Relaxed structures: Fm-3m NaCl(100) on R-3m TlErS2(0001)

5 cells of NaCl(100) on 6 of TlErS2(0001), with [011] along [11-20]; the film is strained by +4.5% and +0.5% in the plane and −0.8% along its normal. The learned potential PET-MAD placed the film on the substrate, for up to three pairs of terminations. DFT then relaxed up to 6 Å on each side of the interface, with the rest of the substrate held and the rest of the film rigid, and the same atoms of each slab alone.

The interface (35 Cl, 18 Er, 35 Na, 36 S and 18 Tl atoms), relaxed in r2SCAN+rVV10:
142
Lattice="-1.9727 3.4168 0 -17.7542 -10.2504 0 0 0 56" pbc="T T F"
Tl -15.874 -6.885 7.335
Tl -9.956 -3.468 7.335
Tl -4.038 -0.051 7.335
S -13.846 -7.99 9.197
S -7.927 -4.573 9.197
S -2.01 -1.156 9.197
S -17.73 -7.952 9.263
S -11.812 -4.535 9.263
S -5.894 -1.118 9.263
Er -13.796 -5.684 10.703
Er -7.878 -2.268 10.703
Er -1.96 1.149 10.703
Er -15.798 -9.117 10.78
Er -9.88 -5.7 10.78
Er -3.962 -2.283 10.78
S -11.869 -6.847 12.249
S -5.951 -3.43 12.249
S -0.033 -0.014 12.249
S -15.751 -6.81 12.27
S -9.834 -3.393 12.27
S -3.915 0.023 12.27
Tl -17.754 -7.973 14.501
Tl -13.809 -7.973 14.501
Tl -11.836 -4.556 14.501
Tl -7.891 -4.556 14.501
Tl -5.918 -1.139 14.501
Tl -1.973 -1.139 14.501
S -15.781 -9.111 16.757
S -13.809 -5.695 16.757
S -9.863 -5.695 16.757
S -7.891 -2.278 16.757
S -3.945 -2.278 16.757
S -1.973 1.139 16.757
Er -15.781 -6.834 18.235
Er -11.836 -6.834 18.235
Er -9.863 -3.417 18.235
Er -5.918 -3.417 18.235
Er -3.945 0 18.235
Er 0 0 18.235
S -17.754 -7.973 19.714
S -13.809 -7.973 19.714
S -11.836 -4.556 19.714
S -7.891 -4.556 19.714
S -5.918 -1.139 19.714
S -1.973 -1.139 19.714
Tl -15.781 -9.111 21.97
Tl -13.809 -5.695 21.97
Tl -9.863 -5.695 21.97
Tl -7.891 -2.278 21.97
Tl -3.945 -2.278 21.97
Tl -1.973 1.139 21.97
S -17.741 -10.235 24.191
S -15.791 -6.832 24.196
S -11.808 -6.811 24.241
S -9.888 -3.424 24.227
S -5.895 -3.397 24.245
S -3.981 -0.014 24.212
Er -17.77 -7.974 25.683
Er -13.799 -7.959 25.681
Er -11.854 -4.559 25.74
Er -7.88 -4.543 25.693
Er -5.934 -1.14 25.738
Er -1.96 -1.124 25.668
S -1.978 1.143 27.115
S -15.774 -9.098 27.15
S -13.839 -5.705 27.169
S -9.838 -5.673 27.214
S -7.909 -2.282 27.172
S -3.912 -2.25 27.216
Tl -15.746 -6.803 29.025
Tl -9.769 -3.36 29.046
Tl -3.829 0.075 29.033
Cl -7.269 -4.144 32.041
Cl -14.33 -8.232 32.071
Cl -10.788 -6.178 32.063
Na -13.516 -5.479 32.115
Cl -3.716 -2.101 32.062
Na -6.493 -1.421 32.086
Cl -0.155 -0.04 32.061
Na -17.144 -7.573 32.166
Na -10.03 -3.458 32.23
Na -2.89 0.66 32.187
Na -7.245 -4.132 34.846
Na -3.717 -2.095 34.847
Cl -6.471 -1.407 34.847
Na -14.346 -8.231 34.853
Cl -17.115 -7.552 34.871
Na -10.812 -6.189 34.855
Cl -13.563 -5.501 34.858
Cl -10.014 -3.451 34.898
Na -0.151 -0.036 34.853
Cl -2.917 0.645 34.88
Cl -14.357 -8.236 37.626
Na -17.119 -7.553 37.626
Cl -10.806 -6.186 37.626
Na -13.568 -5.503 37.626
Cl -7.255 -4.136 37.626
Na -10.017 -3.453 37.626
Cl -3.704 -2.086 37.626
Na -6.466 -1.403 37.626
Cl -0.153 -0.036 37.626
Na -2.915 0.647 37.626
Na -14.357 -8.236 40.38
Cl -17.119 -7.553 40.38
Na -10.806 -6.186 40.38
Cl -13.568 -5.503 40.38
Na -7.255 -4.136 40.38
Cl -10.017 -3.453 40.38
Na -3.704 -2.086 40.38
Cl -6.466 -1.403 40.38
Na -0.153 -0.036 40.38
Cl -2.915 0.647 40.38
Cl -14.357 -8.236 43.133
Na -17.119 -7.553 43.133
Cl -10.806 -6.186 43.133
Na -13.568 -5.503 43.133
Cl -7.255 -4.136 43.133
Na -10.017 -3.453 43.133
Cl -3.704 -2.086 43.133
Na -6.466 -1.403 43.133
Cl -0.153 -0.036 43.133
Na -2.915 0.647 43.133
Na -14.343 -8.23 45.907
Cl -17.118 -7.554 45.877
Na -10.792 -6.18 45.907
Cl -13.567 -5.504 45.877
Na -7.242 -4.13 45.907
Cl -10.016 -3.454 45.877
Na -3.691 -2.08 45.907
Cl -6.466 -1.404 45.877
Na -0.14 -0.03 45.907
Cl -2.915 0.646 45.877
Na -17.113 -7.553 48.591
Na -13.562 -5.503 48.591
Na -10.011 -3.453 48.591
Na -6.46 -1.403 48.591
Na -2.91 0.647 48.591
Cl -14.353 -8.239 48.693
Cl -10.803 -6.189 48.693
Cl -7.252 -4.139 48.693
Cl -3.701 -2.089 48.693
Cl -0.15 -0.039 48.693

The strained slab of Fm-3m NaCl(100) alone (35 Cl and 35 Na atoms), relaxed in r2SCAN+rVV10:
70
Lattice="-1.9727 3.4168 0 -17.7542 -10.2504 0 0 0 30.24" pbc="T T F"
Cl -14.361 -8.234 6.811
Cl -10.808 -6.187 6.811
Cl -7.258 -4.137 6.808
Cl -3.705 -2.085 6.808
Cl -0.155 -0.033 6.811
Na -17.124 -7.548 6.914
Na -13.568 -5.501 6.914
Na -10.019 -3.455 6.913
Na -6.469 -1.403 6.911
Na -2.917 0.651 6.913
Na -14.357 -8.235 9.587
Cl -17.12 -7.555 9.623
Na -10.806 -6.18 9.586
Cl -13.573 -5.5 9.622
Na -7.25 -4.143 9.587
Cl -10.019 -3.451 9.62
Na -3.701 -2.088 9.588
Cl -6.468 -1.405 9.62
Na -0.151 -0.038 9.588
Cl -2.918 0.648 9.621
Cl -14.364 -8.23 12.366
Na -17.126 -7.547 12.366
Cl -10.813 -6.18 12.366
Na -13.575 -5.497 12.366
Cl -7.262 -4.13 12.366
Na -10.024 -3.446 12.366
Cl -3.712 -2.08 12.366
Na -6.473 -1.396 12.366
Cl -0.161 -0.03 12.366
Na -2.923 0.654 12.366
Na -14.364 -8.23 15.119
Cl -17.126 -7.547 15.119
Na -10.813 -6.18 15.119
Cl -13.575 -5.497 15.119
Na -7.262 -4.13 15.119
Cl -10.024 -3.446 15.119
Na -3.712 -2.08 15.119
Cl -6.473 -1.396 15.119
Na -0.161 -0.03 15.119
Cl -2.923 0.654 15.119
Cl -14.364 -8.23 17.873
Na -17.126 -7.547 17.873
Cl -10.813 -6.18 17.873
Na -13.575 -5.497 17.873
Cl -7.262 -4.13 17.873
Na -10.024 -3.446 17.873
Cl -3.712 -2.08 17.873
Na -6.473 -1.396 17.873
Cl -0.161 -0.03 17.873
Na -2.923 0.654 17.873
Na -14.351 -8.224 20.646
Cl -17.125 -7.548 20.617
Na -10.8 -6.173 20.646
Cl -13.575 -5.498 20.617
Na -7.249 -4.123 20.646
Cl -10.024 -3.448 20.617
Na -3.698 -2.073 20.646
Cl -6.473 -1.398 20.617
Na -0.147 -0.023 20.646
Cl -2.922 0.652 20.617
Na -17.12 -7.547 23.33
Na -13.57 -5.496 23.33
Na -10.019 -3.446 23.33
Na -6.468 -1.396 23.33
Na -2.917 0.654 23.33
Cl -14.361 -8.232 23.432
Cl -10.81 -6.182 23.432
Cl -7.259 -4.132 23.432
Cl -3.708 -2.082 23.432
Cl -0.157 -0.032 23.432
